Relaxed surfaces of RbHf2N3 (P-3m1)

Miller indices refer to the conventional cell with roughly a = 3.3 Å, c = 9.1 Å. A slab's termination, or an adsorbate's site, needn't be the most stable one. Unless it was free, the lattice is the bulk crystal's, which may come from another functional.

A (0001) slab (8 Hf, 12 N and 4 Rb atoms), relaxed in PBEsol:
24
Lattice="3.2532 0 0 0 5.6348 0 0 0 34.4346" pbc="T T F"
Rb 0 0.079 8.203
N 1.627 4.723 10.205
N 0 1.85 10.255
Hf 0 3.739 11.133
Hf 1.627 0.952 11.219
N 1.627 2.827 12.575
N 0 5.627 12.602
Hf 0 1.881 13.995
Hf 1.627 4.694 13.978
N 1.627 0.942 14.952
N 0 3.754 14.954
Rb 1.627 2.819 17.22
Rb 0 5.633 17.214
N 0 1.875 19.482
N 1.627 4.698 19.481
Hf 1.627 0.937 20.44
Hf 0 3.758 20.456
N 1.627 2.825 21.833
N 0 5.625 21.859
Hf 0 1.866 23.215
Hf 1.627 4.713 23.302
N 1.627 0.967 24.18
N 0 3.729 24.23
Rb 1.627 2.739 26.231

A (0001) slab (4 Hf, 6 N and 2 Rb atoms), relaxed in PBEsol with the first 5 atoms held:
12
Lattice="3.2532 0 0 -1.6266 2.8174 0 0 0 32.1692" pbc="T T F"
N 0 0 12.584
Hf 0 1.878 13.988
N 1.627 0.939 14.952
Rb 0 0 17.217
N 0 1.878 19.483
Rb 0 0 8.124
N 0 1.878 10.189
Hf 1.627 0.939 11.219
Hf 1.627 0.939 20.49
N 0 0 21.795
Hf 0 1.878 23.313
N 1.627 0.939 24.099
